Relaxed surfaces of NaTaO3 (R3c)

Miller indices refer to the conventional cell with roughly a = 5.5 Å, c = 13.5 Å. A slab's termination, or an adsorbate's site, needn't be the most stable one. Unless it was free, the lattice is the bulk crystal's, which may come from another functional.

A (01-12) slab (6 Na, 18 O and 6 Ta atoms), relaxed in r2SCAN with the first 10 atoms held:
30
Lattice="5.4852 0 0 0 5.537 0 0 0 25.0198" pbc="T T F"
O 4.282 1.621 11.347
O 3.946 4.389 11.347
Ta 0 0.139 11.667
Ta 2.743 2.908 11.667
O 1.563 1.264 11.858
O 1.18 4.033 11.858
O 5.125 0.073 13.567
O 3.103 2.841 13.567
Na 2.743 0.248 13.673
Na 0 3.017 13.673
O 1.379 1.392 7.231
O 1.364 4.161 7.231
Ta 0.063 0.037 7.728
O 4.107 1.391 7.654
Ta 2.679 2.806 7.728
O 4.12 4.159 7.654
O 2.375 2.766 9.522
O 0.368 5.535 9.522
Na 2.788 0.228 9.839
Na 5.439 2.996 9.839
O 1.172 1.701 15.288
O 1.571 4.469 15.288
Ta 0.032 0.117 15.764
O 3.898 1.29 15.797
Ta 2.711 2.886 15.764
O 4.33 4.058 15.797
O 0.341 0.22 17.547
Na 0.062 2.74 17.51
O 2.401 2.989 17.547
Na 2.681 5.508 17.51

A (11-20) slab (8 Na, 24 O and 8 Ta atoms), relaxed in r2SCAN with the first 16 atoms held:
40
Lattice="5.537 0 0 0.1032 7.7933 0 0 0 25.5337" pbc="T T F"
O 5.61 5.858 11.036
Ta 0.088 0.061 11.396
Na 2.965 2.067 11.396
Ta 0.139 3.958 11.396
Na 3.017 5.964 11.396
O 5.558 1.961 11.756
O 4.033 4.149 12.575
O 1.672 7.534 12.599
O 4.441 7.534 12.935
O 1.264 4.149 12.959
O 2.789 1.961 13.778
Ta 2.856 0.061 14.138
Na 0.196 2.067 14.138
Ta 2.908 3.958 14.138
Na 0.248 5.964 14.138
O 2.841 5.858 14.498
O 1.268 4.041 7.66
O 4.593 7.742 7.679
Na 0.121 1.988 8.258
O 2.817 1.968 8.351
Na 0.139 5.871 8.538
Ta 3.06 0.062 8.753
Ta 2.683 3.897 8.759
O 2.929 5.873 8.791
O 4.575 3.686 9.741
O 1.125 0.21 9.766
O 3.872 0.231 10.393
O 1.824 3.726 10.391
O 1.104 0.231 15.14
O 4.593 3.726 15.143
O 3.894 0.21 15.768
O 1.806 3.686 15.793
O 0.16 5.873 16.743
Ta 0.291 0.062 16.78
Ta 5.451 3.897 16.775
Na 2.908 5.871 16.996
O 0.049 1.968 17.183
Na 2.889 1.988 17.276
O 4.037 4.041 17.874
O 1.825 7.742 17.855

A (01-15) slab (20 Na, 60 O and 20 Ta atoms), relaxed in r2SCAN with the first 32 atoms held:
100
Lattice="9.5306 0 0 -3.1569 10.5063 0 0 0 26.719" pbc="T T F"
Ta 6.455 4.803 11.67
Ta 4.876 10.056 11.67
O 9.101 1.127 12.012
O 7.523 6.38 12.012
O 4.115 0.861 12.178
O 2.537 6.114 12.178
O 7.801 3.576 12.323
Na 3.331 3.865 12.348
O 6.222 8.829 12.323
Na 1.752 9.118 12.348
Ta 0.111 2.897 12.852
Ta -1.467 8.15 12.852
O 1.871 2.17 13.194
O 0.293 7.423 13.194
O 5.516 4.897 13.36
O 3.938 10.15 13.36
Na 6.518 1.958 13.53
O 0.557 4.663 13.505
Na 4.939 7.212 13.53
O -1.021 9.916 13.505
Ta 3.298 0.991 14.034
Ta 1.719 6.244 14.034
O 4.366 2.568 14.376
O 2.787 7.821 14.376
O -0.62 2.301 14.541
O -2.199 7.555 14.541
Na 0.174 0.052 14.712
O 3.065 5.016 14.686
Na -1.404 5.305 14.712
O 1.487 10.27 14.686
Ta 4.906 4.338 15.216
Ta 3.328 9.591 15.216
O 7.119 4.974 6.973
O 5.517 10.191 7.009
Na 2.377 5.722 7.465
Na 3.587 1.195 7.592
O 2.811 3.384 7.597
Na 5.179 4.061 7.916
O -1.058 9.846 8.098
O 0.392 4.625 8.241
Ta 0.32 0.044 8.273
Ta -1.314 5.372 8.309
O 0.441 1.88 8.588
O 5.478 1.975 8.643
O -1.168 7.245 8.604
O 3.709 7.176 8.618
Na 3.633 9.521 8.63
Ta 1.823 3.324 9.155
Ta 0.036 8.678 9.422
O 1.259 10.104 9.488
O 7.365 4.674 9.818
O 2.655 4.908 9.815
O 5.854 9.874 9.808
O 2.995 1.995 9.938
O 1.295 7.391 9.916
Na 8.157 2.44 10.091
Na 6.409 7.65 10.088
Ta 4.94 1.518 10.321
Ta 3.328 6.699 10.361
O 6.672 0.696 10.793
O 5.07 5.98 10.834
O 0.694 3.353 10.986
O -0.914 8.888 10.979
O 3.766 8.485 11.104
O 5.347 3.21 11.163
Na 1.786 0.69 11.35
Na 0.382 5.644 11.263
Na 1.472 3.542 15.506
O 6.617 3.58 15.605
Na -0.1 8.342 15.603
O 5.066 8.86 15.579
O 2.285 1.247 15.786
O 0.888 6.29 15.764
O 6.919 0.814 15.872
O 5.297 6.074 15.938
Ta 7.997 2.439 16.552
Ta 6.378 7.648 16.576
O -0.361 3.953 16.815
Na 3.129 6.633 16.817
O 4.037 3.627 16.923
O -1.912 9.303 16.863
Na 5.07 1.539 17.035
O -1.639 6.514 17.019
O 2.579 8.951 16.976
O -0.146 1.096 17.216
Ta 1.665 0.575 17.382
Ta -0.125 5.642 17.864
O 7.012 2.391 18.062
O 5.492 7.86 18.105
O 0.308 10.467 18.076
O 1.866 5.116 18.209
Ta 3.024 3.695 18.52
Ta 1.466 9.035 18.495
O 2.04 2.074 18.621
O 0.57 7.417 18.567
Na 4.598 9.875 18.683
O -0.928 5.052 19.309
Na 6.545 4.086 19.555
O 4.213 3.965 19.801
O 2.598 9.437 19.793

A (02-21) slab (10 Na, 30 O and 10 Ta atoms), relaxed in r2SCAN with the first 17 atoms held:
50
Lattice="5.4852 0 0 -2.7426 9.2209 0 0 0 26.334" pbc="T T F"
Ta 0 1.799 11.262
O 3.946 0.497 11.515
O 3.103 5.05 11.843
Na 0 5.254 11.864
O 1.18 0.39 12.13
Ta 0 8.511 12.432
O 1.54 7.209 12.685
O -0.36 2.541 13.012
Na 2.743 2.745 13.034
O -1.18 7.102 13.3
Ta 2.743 6.002 13.602
O 1.203 4.7 13.855
O 3.103 0.032 14.182
Na 0 0.236 14.204
O 3.922 4.592 14.47
Ta 0 3.492 14.772
O 1.54 2.19 15.025
O -0.062 1.073 6.721
O -1.231 7.732 7.721
Na 0.018 3.099 7.942
Ta -2.611 9.015 7.925
O 1.251 8.175 8.344
O 2.249 3.317 8.461
Ta -0.039 6.773 9.011
O -1.21 5.298 9.055
O 0.481 0.725 9.504
Na 2.782 1.194 9.496
O 1.473 5.753 9.609
Ta 2.772 4.222 9.942
O 4.275 2.904 10.259
O -0.477 7.557 10.592
Na 2.719 7.641 10.871
O 1.506 2.972 10.961
O 2.388 6.718 15.339
Na 0.053 7.124 15.295
O 4.299 2.19 15.67
Ta 2.727 1.04 16.074
O -1.446 8.796 16.196
Na 2.781 4.25 16.449
O 0.474 4.372 16.508
O 1.211 8.84 16.766
Ta 2.755 7.83 17.276
O -1.592 6.145 17.611
O 2.405 1.754 17.715
Ta 0.025 5.317 18.077
O 1.299 6.647 18.316
Na 0.256 1.921 18.492
O -2.297 8.757 18.77
Na 0.035 8.868 18.881
O -0.112 4.067 19.334

A (01-18) slab (14 Na, 42 O and 14 Ta atoms), relaxed in r2SCAN with the first 26 atoms held:
70
Lattice="5.4852 0 0 0 13.4571 0 0 0 25.9126" pbc="T T F"
O 0.36 3.395 11.36
O 5.125 10.124 11.36
Ta 2.743 0.079 11.453
Na 2.743 3.477 11.548
Ta 2.743 6.807 11.453
Na 2.743 10.205 11.548
O 3.946 1.472 12.049
O 1.54 8.201 12.049
O 1.18 0.885 12.26
O 4.306 7.614 12.26
O 2.383 5.652 12.963
O 3.103 12.381 12.963
Ta 0 2.336 13.056
Ta 0 9.064 13.056
Na 0 5.734 13.151
Na 0 12.462 13.151
O 4.282 3.729 13.653
O 1.203 10.458 13.653
O 1.563 3.142 13.863
O 3.922 9.871 13.863
O 5.125 1.181 14.566
O 0.36 7.909 14.566
Ta 2.743 4.593 14.659
Ta 2.743 11.321 14.659
Na 2.743 1.262 14.754
Na 2.743 7.991 14.754
O 2.779 1.606 6.967
O 2.706 8.335 6.967
Na 2.826 6.118 7.622
Na 2.659 12.846 7.622
O 4.981 5.864 8.335
O 0.504 12.592 8.335
Ta 2.782 2.513 8.485
Ta 2.703 9.241 8.485
O 1.623 3.986 8.637
O 3.863 10.714 8.637
O 4.502 3.076 8.96
O 0.983 9.805 8.96
Ta 5.463 4.754 9.653
Ta 0.022 11.482 9.653
O 2.351 1.248 9.81
O 3.134 7.976 9.81
Na 0.025 1.235 10.025
Na 5.46 7.964 10.025
O 1.215 6.001 10.518
O 4.27 12.73 10.518
O 3.928 5.367 10.769
O 1.557 12.096 10.769
O 3.941 5.985 15.323
O 1.544 12.713 15.323
O 1.212 5.342 15.599
O 4.273 12.071 15.599
Na 5.445 3.416 15.941
Na 0.041 10.145 15.941
O 3.162 3.383 16.258
O 2.323 10.112 16.258
Ta 5.481 6.67 16.386
Ta 0.004 13.399 16.386
O 0.958 1.645 17.035
O 4.527 8.374 17.035
O 3.822 0.702 17.39
O 1.664 7.431 17.39
Ta 2.667 2.171 17.601
Ta 2.818 8.9 17.601
O 4.967 5.655 17.766
O 0.518 12.383 17.766
Na 2.822 5.308 18.448
Na 2.663 12.036 18.448
O 2.669 3.092 19.113
O 2.816 9.821 19.113

A (11-23) slab (10 Na, 30 O and 10 Ta atoms), relaxed in r2SCAN with the first 20 atoms held:
50
Lattice="5.537 0 0 2.7169 9.1038 0 0 0 26.4948" pbc="T T F"
Ta 2.908 0.785 11.304
Na 5.733 6.551 11.943
O 1.264 1.769 11.981
O 2.789 6.922 12.001
O 4.033 2.115 12.146
Ta 5.676 3.263 12.478
O 1.621 4.488 12.703
O 4.389 4.792 12.847
O 5.558 8.75 12.867
Na 2.965 9.03 13.117
Ta 2.908 5.742 13.652
Na 3.017 2.405 14.291
O 5.61 2.775 14.349
O 6.801 6.726 14.329
O 4.033 7.073 14.493
Ta 5.676 8.221 14.826
O 4.441 0.341 15.051
O 1.672 0.645 15.195
O 2.841 4.603 15.215
Na 5.785 4.883 15.465
O 2.668 1.506 6.863
O 4.535 3.733 7.8
Ta 2.864 2.904 7.931
O 1.519 4.223 7.873
Na 5.803 8.645 7.965
O 2.527 8.207 8.32
Ta 5.616 4.892 9.048
Na 5.787 1.426 9.53
O 4.088 5.963 9.453
O 2.788 2.145 9.646
O 6.81 6.173 9.767
Ta 2.852 7.51 9.952
O 4.417 8.682 10.267
O 5.564 3.694 10.431
O 7.153 8.985 10.623
Na 2.999 4.246 10.926
Ta 5.703 1.563 16.054
O 4.044 2.562 16.575
Na 2.941 7.512 16.566
O 1.166 3.096 16.823
O 5.588 7.716 16.764
Ta 2.87 3.862 17.334
O 0.264 0.597 17.63
O 4.529 5.081 17.763
O 1.922 5.673 17.83
Ta 5.774 6.43 18.14
Na 2.523 0.566 18.465
Na 5.337 2.712 18.854
O 2.892 2.997 18.929
O 5.565 7.403 19.603
